Relaxed structures from a DFT study of Mg at the Σ13 (431)[-111] symmetric tilt grain boundary in bcc Mo

They can include metastable forms and reference structures, such as a clean host or a free molecule. Learned potentials proposed many of the starting structures, and made any amorphous part.

A periodic cell (MgMo159), relaxed in r2SCAN with the first 24 atoms held:
160
Lattice="10.9146 0 0 -4.5478 9.2756 0 0 0 25.2111" pbc="T T T"
Mo 1.447 1.663 0.618
Mo 4.175 1.663 0.618
Mo 6.904 1.663 0.618
Mo 9.633 1.663 0.618
Mo -2.049 4.208 0.898
Mo 0.68 4.208 0.898
Mo 3.409 4.208 0.898
Mo 6.138 4.208 0.898
Mo -2.865 6.838 1.715
Mo -0.137 6.838 1.715
Mo 2.592 6.838 1.715
Mo 5.321 6.838 1.715
Mo -0.591 2.2 23.496
Mo 2.138 2.2 23.496
Mo 4.866 2.2 23.496
Mo 7.595 2.2 23.496
Mo -4.323 8.845 24.313
Mo -1.594 8.845 24.313
Mo 1.135 8.845 24.313
Mo 3.864 8.845 24.313
Mo -0.827 6.301 24.593
Mo 1.902 6.301 24.593
Mo 4.63 6.301 24.593
Mo 7.359 6.301 24.593
Mo -3.892 9.244 2.327
Mo -1.164 9.244 2.329
Mo 1.565 9.244 2.327
Mo 4.294 9.245 2.328
Mo -0.263 2.52 2.942
Mo 2.465 2.52 2.941
Mo 5.194 2.521 2.942
Mo 7.924 2.519 2.945
Mo -1.119 4.979 3.456
Mo 1.61 4.978 3.455
Mo 4.337 4.978 3.455
Mo 7.068 4.979 3.453
Mo -2.054 7.485 4.162
Mo 0.68 7.481 4.157
Mo 3.405 7.484 4.155
Mo 6.135 7.48 4.154
Mo 1.585 0.713 4.777
Mo 4.315 0.713 4.773
Mo 7.043 0.713 4.773
Mo 9.775 0.71 4.777
Mo 0.663 3.215 5.376
Mo 3.391 3.215 5.379
Mo 6.119 3.216 5.378
Mo 8.848 3.216 5.376
Mo -0.215 5.702 5.965
Mo 2.513 5.7 5.97
Mo 5.243 5.708 5.961
Mo 7.97 5.702 5.969
Mo -3.876 8.222 6.646
Mo -1.144 8.215 6.629
Mo 1.576 8.217 6.633
Mo 4.311 8.218 6.632
Mo -0.214 1.433 7.231
Mo 2.517 1.43 7.229
Mo 5.247 1.427 7.231
Mo 7.977 1.429 7.227
Mo -1.128 3.927 7.839
Mo 1.589 3.93 7.831
Mo 4.326 3.926 7.833
Mo 7.047 3.93 7.832
Mo -2.047 6.432 8.434
Mo 0.682 6.44 8.438
Mo 3.414 6.433 8.434
Mo 6.128 6.427 8.443
Mo -2.982 8.923 9.108
Mo 2.491 8.938 9.133
Mo -0.259 8.949 9.151
Mo 5.202 8.939 9.153
Mo 0.74 2.097 9.701
Mo 3.442 2.138 9.664
Mo 6.181 2.12 9.666
Mo 8.9 2.128 9.66
Mo -0.213 4.686 10.274
Mo 2.525 4.692 10.255
Mo 5.259 4.678 10.287
Mo 7.976 4.674 10.27
Mo -1.251 7.075 10.863
Mo 1.494 7.1 10.874
Mo 4.211 7.076 10.886
Mo 6.952 7.095 10.886
Mo 5.348 0.438 11.701
Mo 7.968 0.433 11.709
Mo 10.599 0.399 11.738
Mg 2.549 0.457 11.889
Mo -1.007 2.973 11.988
Mo 4.454 2.969 11.984
Mo 7.198 2.995 11.993
Mo 1.723 3.116 11.997
Mo -3.301 7.53 13.244
Mo -0.562 7.584 13.208
Mo 2.171 7.581 13.224
Mo 4.887 7.582 13.23
Mo 2.936 5.047 13.526
Mo 5.649 5.042 13.527
Mo 8.391 5.037 13.531
Mo 0.189 5.066 13.545
Mo 1.036 2.441 14.316
Mo 3.754 2.428 14.33
Mo 6.489 2.417 14.318
Mo 9.215 2.42 14.319
Mo 2.039 0.004 14.933
Mo 4.769 0.014 14.925
Mo 7.504 0.013 14.929
Mo 10.237 0.02 14.934
Mo -1.573 6.746 15.565
Mo 1.147 6.747 15.556
Mo 3.879 6.746 15.561
Mo 6.603 6.734 15.556
Mo -0.719 4.283 16.074
Mo 2.007 4.287 16.074
Mo 4.738 4.279 16.067
Mo 7.469 4.28 16.072
Mo 0.208 1.784 16.767
Mo 2.938 1.78 16.77
Mo 5.669 1.776 16.766
Mo 8.398 1.778 16.767
Mo -3.422 8.558 17.374
Mo -0.694 8.557 17.382
Mo 2.032 8.556 17.38
Mo 4.764 8.555 17.381
Mo -2.497 6.053 17.987
Mo 0.23 6.054 17.99
Mo 2.958 6.052 17.987
Mo 5.689 6.052 17.989
Mo -1.617 3.565 18.579
Mo 1.111 3.565 18.579
Mo 3.84 3.562 18.576
Mo 6.569 3.564 18.578
Mo 2.045 1.054 19.245
Mo 4.775 1.055 19.246
Mo 7.503 1.054 19.246
Mo 10.232 1.054 19.246
Mo -1.623 7.845 19.836
Mo 1.107 7.844 19.837
Mo 3.836 7.845 19.836
Mo 6.564 7.844 19.839
Mo -0.699 5.342 20.44
Mo 2.032 5.34 20.44
Mo 4.76 5.341 20.44
Mo 7.488 5.341 20.441
Mo 0.218 2.838 21.055
Mo 2.947 2.839 21.054
Mo 5.676 2.839 21.053
Mo 8.405 2.839 21.053
Mo 1.149 0.335 21.757
Mo 3.878 0.335 21.757
Mo 6.607 0.336 21.758
Mo 9.335 0.335 21.758
Mo -2.541 7.153 22.27
Mo 0.188 7.154 22.269
Mo 2.916 7.153 22.269
Mo 5.644 7.153 22.268
Mo -1.62 4.605 22.886
Mo 1.109 4.605 22.884
Mo 3.839 4.605 22.885
Mo 6.567 4.604 22.884

A periodic cell (MgMo159), relaxed in r2SCAN with the first 24 atoms held:
160
Lattice="10.9146 0 0 -4.5478 9.2756 0 0 0 25.2111" pbc="T T T"
Mo 1.447 1.663 0.618
Mo 4.175 1.663 0.618
Mo 6.904 1.663 0.618
Mo 9.633 1.663 0.618
Mo -2.049 4.208 0.898
Mo 0.68 4.208 0.898
Mo 3.409 4.208 0.898
Mo 6.138 4.208 0.898
Mo -2.865 6.838 1.715
Mo -0.137 6.838 1.715
Mo 2.592 6.838 1.715
Mo 5.321 6.838 1.715
Mo -0.591 2.2 23.496
Mo 2.138 2.2 23.496
Mo 4.866 2.2 23.496
Mo 7.595 2.2 23.496
Mo -4.323 8.845 24.313
Mo -1.594 8.845 24.313
Mo 1.135 8.845 24.313
Mo 3.864 8.845 24.313
Mo -0.827 6.301 24.593
Mo 1.902 6.301 24.593
Mo 4.63 6.301 24.593
Mo 7.359 6.301 24.593
Mo -3.892 9.246 2.327
Mo -1.165 9.247 2.329
Mo 1.565 9.246 2.33
Mo 4.291 9.246 2.328
Mo -0.266 2.521 2.939
Mo 2.462 2.525 2.947
Mo 5.195 2.523 2.942
Mo 7.921 2.527 2.941
Mo -1.118 4.981 3.458
Mo 1.607 4.984 3.46
Mo 4.338 4.983 3.455
Mo 7.067 4.984 3.457
Mo -2.053 7.49 4.159
Mo 0.675 7.489 4.16
Mo 3.406 7.489 4.163
Mo 6.132 7.489 4.16
Mo 1.584 0.721 4.778
Mo 4.312 0.721 4.773
Mo 7.043 0.718 4.777
Mo 9.774 0.727 4.771
Mo 0.666 3.231 5.385
Mo 3.395 3.224 5.37
Mo 6.115 3.225 5.381
Mo 8.852 3.225 5.377
Mo -0.222 5.719 5.97
Mo 2.511 5.713 5.961
Mo 5.242 5.707 5.967
Mo 7.969 5.714 5.967
Mo -3.887 8.228 6.635
Mo -1.15 8.227 6.643
Mo 1.567 8.23 6.638
Mo 4.305 8.223 6.637
Mo -0.221 1.433 7.232
Mo 2.512 1.438 7.224
Mo 5.243 1.442 7.229
Mo 7.972 1.432 7.231
Mo -1.145 3.941 7.835
Mo 1.579 3.937 7.806
Mo 7.061 3.938 7.822
Mo 4.302 3.947 7.854
Mo 6.144 6.442 8.438
Mo -2.055 6.458 8.44
Mo 3.416 6.47 8.418
Mo 0.694 6.425 8.464
Mo -2.99 8.956 9.147
Mo -0.263 8.971 9.139
Mo 2.468 8.96 9.148
Mo 5.209 8.958 9.158
Mo 3.436 2.113 9.67
Mo 6.173 2.135 9.665
Mo 8.893 2.125 9.665
Mo 0.725 2.16 9.663
Mo -0.254 4.696 10.282
Mg 2.564 4.728 10.347
Mo 5.312 4.684 10.259
Mo 7.981 4.681 10.275
Mo -1.263 7.1 10.883
Mo 4.208 7.081 10.867
Mo 6.949 7.098 10.887
Mo 1.436 7.183 10.886
Mo 2.486 0.437 11.74
Mo 5.232 0.436 11.724
Mo 7.96 0.434 11.727
Mo 10.665 0.418 11.714
Mo 1.707 2.9 12.037
Mo -1.007 2.975 11.985
Mo 4.443 2.997 11.98
Mo 7.187 2.976 11.993
Mo -3.29 7.585 13.229
Mo -0.561 7.572 13.225
Mo 2.169 7.569 13.215
Mo 4.899 7.584 13.219
Mo 0.212 5.033 13.514
Mo 5.67 5.045 13.522
Mo 8.392 5.04 13.521
Mo 2.939 5.022 13.561
Mo 1.022 2.387 14.309
Mo 3.768 2.412 14.323
Mo 6.485 2.409 14.311
Mo 9.214 2.407 14.318
Mo 4.782 0 14.933
Mo -2.494 9.273 14.944
Mo 2.958 9.273 14.926
Mo 5.686 9.274 14.935
Mo 3.88 6.729 15.55
Mo -1.573 6.728 15.553
Mo 1.15 6.733 15.555
Mo 6.609 6.731 15.553
Mo -0.712 4.266 16.062
Mo 2.012 4.27 16.065
Mo 4.749 4.269 16.07
Mo 7.469 4.271 16.064
Mo 0.212 1.767 16.778
Mo 2.94 1.769 16.76
Mo 5.673 1.766 16.765
Mo 8.397 1.768 16.762
Mo -3.42 8.542 17.384
Mo -0.689 8.544 17.383
Mo 2.039 8.543 17.38
Mo 4.763 8.543 17.381
Mo -2.495 6.04 17.983
Mo 0.233 6.041 17.985
Mo 2.961 6.041 17.985
Mo 5.689 6.04 17.984
Mo -1.617 3.555 18.576
Mo 1.115 3.554 18.578
Mo 3.842 3.553 18.575
Mo 6.573 3.554 18.576
Mo 2.05 1.044 19.248
Mo 4.777 1.046 19.243
Mo 7.505 1.045 19.245
Mo 10.234 1.046 19.243
Mo -1.619 7.835 19.837
Mo 1.109 7.836 19.837
Mo 3.839 7.837 19.837
Mo 6.566 7.835 19.835
Mo -0.696 5.334 20.437
Mo 2.033 5.334 20.437
Mo 4.761 5.333 20.437
Mo 7.49 5.334 20.438
Mo 0.22 2.832 21.05
Mo 2.949 2.833 21.053
Mo 5.678 2.833 21.053
Mo 8.407 2.833 21.051
Mo 1.15 0.331 21.756
Mo 3.879 0.33 21.76
Mo 6.607 0.331 21.758
Mo 9.336 0.33 21.759
Mo -2.541 7.149 22.268
Mo 0.188 7.149 22.268
Mo 2.916 7.148 22.268
Mo 5.646 7.148 22.268
Mo -1.618 4.603 22.883
Mo 1.11 4.602 22.884
Mo 3.839 4.603 22.883
Mo 6.568 4.603 22.883

A periodic cell (MgMo159), relaxed in r2SCAN with the first 24 atoms held:
160
Lattice="10.9146 0 0 -4.5478 9.2756 0 0 0 25.2111" pbc="T T T"
Mo 1.447 1.663 0.618
Mo 4.175 1.663 0.618
Mo 6.904 1.663 0.618
Mo 9.633 1.663 0.618
Mo -2.049 4.208 0.898
Mo 0.68 4.208 0.898
Mo 3.409 4.208 0.898
Mo 6.138 4.208 0.898
Mo -2.865 6.838 1.715
Mo -0.137 6.838 1.715
Mo 2.592 6.838 1.715
Mo 5.321 6.838 1.715
Mo -0.591 2.2 23.496
Mo 2.138 2.2 23.496
Mo 4.866 2.2 23.496
Mo 7.595 2.2 23.496
Mo -4.323 8.845 24.313
Mo -1.594 8.845 24.313
Mo 1.135 8.845 24.313
Mo 3.864 8.845 24.313
Mo -0.827 6.301 24.593
Mo 1.902 6.301 24.593
Mo 4.63 6.301 24.593
Mo 7.359 6.301 24.593
Mo -3.893 9.244 2.331
Mo -1.164 9.243 2.328
Mo 1.564 9.244 2.329
Mo 4.293 9.245 2.329
Mo -0.264 2.518 2.94
Mo 2.463 2.518 2.941
Mo 5.193 2.518 2.942
Mo 7.92 2.517 2.939
Mo -1.123 4.973 3.451
Mo 1.604 4.978 3.458
Mo 4.336 4.976 3.454
Mo 7.062 4.978 3.454
Mo -2.051 7.48 4.163
Mo 0.674 7.478 4.161
Mo 3.405 7.478 4.158
Mo 6.133 7.478 4.157
Mo 1.58 0.71 4.772
Mo 4.309 0.709 4.774
Mo 7.038 0.709 4.778
Mo 9.764 0.711 4.777
Mo 0.661 3.212 5.379
Mo 3.387 3.212 5.373
Mo 6.12 3.208 5.373
Mo 8.848 3.218 5.372
Mo -0.222 5.7 5.97
Mo 2.511 5.697 5.964
Mo 5.231 5.699 5.974
Mo 7.966 5.699 5.965
Mo -3.885 8.212 6.633
Mo -1.163 8.215 6.631
Mo 1.574 8.21 6.625
Mo 4.306 8.205 6.627
Mo -0.222 1.422 7.227
Mo 2.517 1.418 7.239
Mo 5.229 1.425 7.229
Mo 7.963 1.413 7.235
Mo -1.148 3.916 7.832
Mo 1.593 3.92 7.829
Mo 4.325 3.92 7.818
Mo 7.048 3.918 7.828
Mo -2.064 6.431 8.444
Mo 0.652 6.413 8.4
Mo 6.138 6.428 8.438
Mo 3.386 6.443 8.466
Mo -2.989 8.944 9.145
Mo 5.215 8.935 9.145
Mo 2.494 8.963 9.119
Mo -0.231 8.908 9.173
Mo 0.703 2.117 9.668
Mo 3.431 2.123 9.666
Mo 6.164 2.116 9.661
Mo 8.909 2.126 9.672
Mo 2.559 4.621 10.253
Mo -0.205 4.685 10.279
Mo 5.262 4.659 10.273
Mo 7.966 4.657 10.273
Mo -1.323 7.066 10.888
Mg 1.417 7.054 10.899
Mo 4.252 7.063 10.881
Mo 6.931 7.078 10.892
Mo 2.485 0.431 11.708
Mo 5.218 0.446 11.732
Mo 7.926 0.392 11.677
Mo 10.688 0.436 11.714
Mo -1.008 2.971 11.99
Mo 1.73 2.994 11.993
Mo 4.46 2.978 12
Mo 7.186 2.966 11.992
Mo -3.292 7.604 13.232
Mo -0.56 7.605 13.222
Mo 4.9 7.603 13.221
Mo 2.195 7.622 13.287
Mo 0.209 5.067 13.52
Mo 2.942 5.055 13.536
Mo 5.673 5.057 13.513
Mo 8.397 5.058 13.507
Mo 1.029 2.425 14.319
Mo 3.756 2.434 14.324
Mo 6.488 2.426 14.324
Mo 9.217 2.422 14.322
Mo 2.06 0.022 14.935
Mo 4.772 0.029 14.939
Mo 7.514 0.009 14.935
Mo 10.243 0.019 14.938
Mo 1.163 6.759 15.55
Mo 3.899 6.745 15.561
Mo 6.614 6.747 15.555
Mo -1.568 6.754 15.553
Mo -0.709 4.294 16.059
Mo 2.016 4.292 16.07
Mo 4.749 4.289 16.068
Mo 7.475 4.291 16.063
Mo 0.219 1.786 16.769
Mo 2.943 1.788 16.771
Mo 5.679 1.785 16.767
Mo 8.406 1.794 16.772
Mo -3.415 8.561 17.384
Mo -0.688 8.561 17.385
Mo 2.042 8.56 17.387
Mo 4.769 8.563 17.384
Mo -2.491 6.056 17.982
Mo 0.235 6.057 17.985
Mo 2.966 6.056 17.986
Mo 5.695 6.057 17.988
Mo -1.612 3.568 18.574
Mo 1.115 3.571 18.576
Mo 3.846 3.569 18.577
Mo 6.574 3.571 18.579
Mo 2.051 1.058 19.247
Mo 4.78 1.058 19.246
Mo 7.509 1.059 19.249
Mo 10.238 1.058 19.248
Mo -1.617 7.847 19.837
Mo 1.112 7.848 19.839
Mo 3.841 7.848 19.839
Mo 6.57 7.847 19.837
Mo -0.695 5.346 20.438
Mo 2.035 5.344 20.439
Mo 4.762 5.344 20.439
Mo 7.493 5.343 20.439
Mo 0.221 2.842 21.052
Mo 2.95 2.841 21.053
Mo 5.679 2.842 21.054
Mo 8.409 2.841 21.052
Mo 1.152 0.338 21.758
Mo 3.881 0.338 21.758
Mo 6.609 0.337 21.757
Mo 9.338 0.337 21.758
Mo -2.54 7.155 22.269
Mo 0.188 7.154 22.269
Mo 2.917 7.155 22.269
Mo 5.647 7.154 22.27
Mo -1.62 4.606 22.884
Mo 1.11 4.606 22.883
Mo 3.839 4.605 22.883
Mo 6.568 4.605 22.881

A periodic cell (MgMo159), relaxed in r2SCAN with the first 24 atoms held:
160
Lattice="10.9146 0 0 -4.5478 9.2756 0 0 0 25.2111" pbc="T T T"
Mo 1.447 1.663 0.618
Mo 4.175 1.663 0.618
Mo 6.904 1.663 0.618
Mo 9.633 1.663 0.618
Mo -2.049 4.208 0.898
Mo 0.68 4.208 0.898
Mo 3.409 4.208 0.898
Mo 6.138 4.208 0.898
Mo -2.865 6.838 1.715
Mo -0.137 6.838 1.715
Mo 2.592 6.838 1.715
Mo 5.321 6.838 1.715
Mo -0.591 2.2 23.496
Mo 2.138 2.2 23.496
Mo 4.866 2.2 23.496
Mo 7.595 2.2 23.496
Mo -4.323 8.845 24.313
Mo -1.594 8.845 24.313
Mo 1.135 8.845 24.313
Mo 3.864 8.845 24.313
Mo -0.827 6.301 24.593
Mo 1.902 6.301 24.593
Mo 4.63 6.301 24.593
Mo 7.359 6.301 24.593
Mo -3.9 9.245 2.335
Mo -1.164 9.242 2.331
Mo 1.56 9.244 2.329
Mo 4.287 9.24 2.326
Mo -0.269 2.515 2.946
Mo 2.462 2.514 2.943
Mo 5.19 2.515 2.942
Mo 7.918 2.515 2.946
Mo -1.128 4.975 3.456
Mo 1.602 4.975 3.461
Mo 4.328 4.974 3.46
Mo 7.058 4.975 3.455
Mo -2.06 7.478 4.158
Mo 0.675 7.472 4.162
Mo 3.402 7.484 4.159
Mo 6.128 7.478 4.164
Mo 1.582 0.705 4.772
Mo 4.297 0.707 4.785
Mo 7.034 0.705 4.774
Mo 9.761 0.708 4.778
Mo 0.654 3.208 5.369
Mo 3.387 3.203 5.371
Mo 6.108 3.207 5.377
Mo 8.833 3.212 5.373
Mo -0.24 5.702 5.967
Mo 2.497 5.686 5.977
Mo 5.223 5.691 5.97
Mo 7.961 5.692 5.976
Mo -3.895 8.198 6.629
Mo -1.157 8.202 6.628
Mo 1.566 8.199 6.637
Mo 4.287 8.195 6.636
Mo -0.248 1.402 7.181
Mo 5.236 1.413 7.225
Mo 7.95 1.411 7.226
Mo 2.477 1.424 7.268
Mo -1.131 3.895 7.847
Mo 4.312 3.915 7.837
Mo 7.031 3.926 7.828
Mo 1.593 3.959 7.793
Mo -2.067 6.431 8.448
Mo 6.117 6.415 8.449
Mo 0.664 6.425 8.452
Mo 3.408 6.43 8.459
Mo -2.97 8.861 9.132
Mo -0.251 8.92 9.146
Mo 2.466 8.913 9.149
Mo 5.214 8.944 9.156
Mg 0.683 2.106 9.669
Mo 3.463 2.105 9.674
Mo 6.155 2.105 9.661
Mo 8.841 2.099 9.654
Mo 2.495 4.636 10.279
Mo -0.235 4.692 10.284
Mo 5.242 4.653 10.286
Mo 7.964 4.653 10.278
Mo 4.204 7.045 10.904
Mo 6.944 7.047 10.897
Mo -1.243 7.06 10.907
Mo 1.492 7.066 10.898
Mo 2.457 0.418 11.648
Mo 5.22 0.405 11.7
Mo 7.936 0.412 11.702
Mo 10.649 0.383 11.728
Mo -0.973 2.942 11.962
Mo 1.76 2.968 12.034
Mo 4.464 2.956 12.002
Mo 7.18 2.96 11.993
Mo -3.265 7.611 13.223
Mo -0.545 7.634 13.227
Mo 2.186 7.617 13.23
Mo 4.914 7.613 13.231
Mo 0.223 5.083 13.496
Mo 2.96 5.07 13.505
Mo 5.689 5.071 13.502
Mo 8.426 5.068 13.483
Mo 1.05 2.449 14.333
Mo 3.778 2.445 14.339
Mo 6.508 2.443 14.328
Mo 9.235 2.444 14.309
Mo 2.072 0.039 14.934
Mo 4.805 0.042 14.948
Mo 7.532 0.036 14.941
Mo 10.259 0.04 14.935
Mo -1.555 6.762 15.547
Mo 1.172 6.763 15.548
Mo 6.633 6.759 15.545
Mo 3.901 6.763 15.551
Mo -0.701 4.304 16.056
Mo 2.028 4.307 16.065
Mo 4.759 4.304 16.065
Mo 7.489 4.303 16.06
Mo 0.227 1.799 16.768
Mo 2.959 1.8 16.773
Mo 5.69 1.8 16.772
Mo 8.42 1.8 16.764
Mo -3.401 8.571 17.379
Mo -0.673 8.573 17.383
Mo 2.057 8.572 17.384
Mo 4.786 8.57 17.38
Mo -2.48 6.067 17.982
Mo 0.247 6.068 17.982
Mo 2.976 6.069 17.985
Mo 5.706 6.067 17.982
Mo -1.601 3.58 18.574
Mo 1.126 3.581 18.575
Mo 3.856 3.581 18.576
Mo 6.586 3.58 18.575
Mo 2.06 1.067 19.245
Mo 4.79 1.067 19.246
Mo 7.519 1.067 19.246
Mo 10.247 1.067 19.245
Mo -1.608 7.854 19.835
Mo 1.12 7.855 19.836
Mo 3.85 7.855 19.836
Mo 6.578 7.854 19.835
Mo -0.687 5.351 20.437
Mo 2.042 5.351 20.437
Mo 4.771 5.35 20.437
Mo 7.5 5.351 20.437
Mo 0.228 2.847 21.052
Mo 2.956 2.847 21.053
Mo 5.685 2.847 21.053
Mo 8.414 2.847 21.053
Mo 1.157 0.342 21.756
Mo 3.886 0.342 21.756
Mo 6.615 0.342 21.756
Mo 9.344 0.342 21.756
Mo -2.535 7.159 22.269
Mo 0.193 7.158 22.269
Mo 2.922 7.159 22.268
Mo 5.651 7.159 22.268
Mo -1.616 4.607 22.883
Mo 1.113 4.607 22.883
Mo 3.841 4.608 22.882
Mo 6.57 4.607 22.883

A periodic cell (MgMo159), relaxed in r2SCAN with the first 24 atoms held:
160
Lattice="10.9146 0 0 -4.5478 9.2756 0 0 0 25.2111" pbc="T T T"
Mo 1.447 1.663 0.618
Mo 4.175 1.663 0.618
Mo 6.904 1.663 0.618
Mo 9.633 1.663 0.618
Mo -2.049 4.208 0.898
Mo 0.68 4.208 0.898
Mo 3.409 4.208 0.898
Mo 6.138 4.208 0.898
Mo -2.865 6.838 1.715
Mo -0.137 6.838 1.715
Mo 2.592 6.838 1.715
Mo 5.321 6.838 1.715
Mo -0.591 2.2 23.496
Mo 2.138 2.2 23.496
Mo 4.866 2.2 23.496
Mo 7.595 2.2 23.496
Mo -4.323 8.845 24.313
Mo -1.594 8.845 24.313
Mo 1.135 8.845 24.313
Mo 3.864 8.845 24.313
Mo -0.827 6.301 24.593
Mo 1.902 6.301 24.593
Mo 4.63 6.301 24.593
Mo 7.359 6.301 24.593
Mo -3.89 9.243 2.331
Mo -1.161 9.244 2.335
Mo 1.567 9.243 2.334
Mo 4.296 9.243 2.329
Mo -0.264 2.519 2.945
Mo 2.466 2.519 2.943
Mo 5.194 2.518 2.944
Mo 7.924 2.518 2.947
Mo -1.116 4.982 3.457
Mo 1.611 4.978 3.459
Mo 4.339 4.978 3.454
Mo 7.068 4.975 3.458
Mo -2.048 7.48 4.162
Mo 0.678 7.484 4.168
Mo 3.414 7.478 4.152
Mo 6.133 7.482 4.164
Mo 1.587 0.71 4.777
Mo 4.311 0.712 4.774
Mo 7.044 0.71 4.771
Mo 9.773 0.707 4.775
Mo 0.659 3.21 5.377
Mo 3.396 3.207 5.385
Mo 6.114 3.216 5.377
Mo 8.848 3.209 5.38
Mo -0.224 5.691 5.97
Mo 2.513 5.692 5.961
Mo 5.241 5.7 5.964
Mo 7.97 5.695 5.97
Mo -3.872 8.21 6.633
Mo -1.157 8.211 6.641
Mo 1.574 8.198 6.596
Mo 4.297 8.215 6.651
Mo -0.206 1.42 7.232
Mo 2.514 1.428 7.23
Mo 7.977 1.442 7.215
Mo 5.265 1.401 7.256
Mo -1.131 3.932 7.834
Mo 1.587 3.918 7.83
Mo 4.321 3.93 7.831
Mo 7.045 3.934 7.833
Mo -2.053 6.425 8.449
Mo 3.419 6.392 8.438
Mo 6.144 6.433 8.446
Mo 0.701 6.455 8.451
Mo -2.975 8.935 9.156
Mo -0.287 8.924 9.161
Mg 2.498 8.92 9.188
Mo 5.257 8.938 9.153
Mo 0.722 2.123 9.669
Mo 3.435 2.118 9.666
Mo 8.881 2.096 9.657
Mo 6.155 2.173 9.679
Mo -0.214 4.653 10.27
Mo 2.523 4.653 10.277
Mo 5.249 4.665 10.286
Mo 7.98 4.675 10.279
Mo 1.444 7.005 10.94
Mo -1.251 7.068 10.9
Mo 4.181 7.108 10.867
Mo 6.947 7.066 10.893
Mo -0.21 0.437 11.723
Mo 2.497 0.425 11.721
Mo 5.261 0.423 11.668
Mo 8 0.474 11.816
Mo -1.003 2.977 11.984
Mo 1.727 2.97 11.994
Mo 4.449 2.971 12
Mo 7.182 2.991 11.997
Mo -3.294 7.598 13.227
Mo -0.568 7.607 13.231
Mo 2.16 7.604 13.235
Mo 4.888 7.584 13.216
Mo 0.211 5.068 13.499
Mo 2.936 5.062 13.513
Mo 5.66 5.059 13.518
Mo 8.397 5.063 13.514
Mo 1.022 2.433 14.321
Mo 3.756 2.432 14.326
Mo 6.486 2.435 14.323
Mo 9.212 2.437 14.315
Mo 2.045 0.026 14.934
Mo 4.779 0.029 14.931
Mo 7.51 0.029 14.939
Mo 10.228 0.02 14.919
Mo -1.574 6.753 15.552
Mo 1.154 6.756 15.553
Mo 3.881 6.753 15.551
Mo 6.609 6.754 15.552
Mo -0.715 4.296 16.067
Mo 2.009 4.294 16.061
Mo 4.739 4.293 16.067
Mo 7.471 4.294 16.064
Mo 0.21 1.789 16.763
Mo 2.939 1.789 16.766
Mo 5.67 1.79 16.769
Mo 8.399 1.789 16.764
Mo -3.423 8.565 17.378
Mo -0.692 8.563 17.381
Mo 2.036 8.563 17.383
Mo 4.766 8.564 17.379
Mo -2.498 6.061 17.984
Mo 0.232 6.059 17.985
Mo 2.96 6.06 17.984
Mo 5.689 6.06 17.984
Mo -1.616 3.572 18.574
Mo 1.113 3.571 18.575
Mo 3.84 3.572 18.575
Mo 6.57 3.572 18.576
Mo 2.047 1.06 19.243
Mo 4.775 1.061 19.244
Mo 7.505 1.06 19.245
Mo 10.233 1.061 19.244
Mo -1.62 7.85 19.834
Mo 1.109 7.849 19.835
Mo 3.838 7.849 19.835
Mo 6.566 7.85 19.835
Mo -0.697 5.346 20.436
Mo 2.032 5.346 20.437
Mo 4.76 5.346 20.437
Mo 7.489 5.346 20.437
Mo 0.22 2.843 21.051
Mo 2.947 2.843 21.053
Mo 5.677 2.843 21.052
Mo 8.406 2.843 21.052
Mo 1.15 0.338 21.757
Mo 3.878 0.338 21.757
Mo 6.607 0.338 21.757
Mo 9.336 0.338 21.756
Mo -2.541 7.155 22.268
Mo 0.187 7.155 22.267
Mo 2.916 7.155 22.269
Mo 5.644 7.155 22.268
Mo -1.62 4.605 22.881
Mo 1.108 4.608 22.882
Mo 3.838 4.606 22.882
Mo 6.567 4.606 22.882
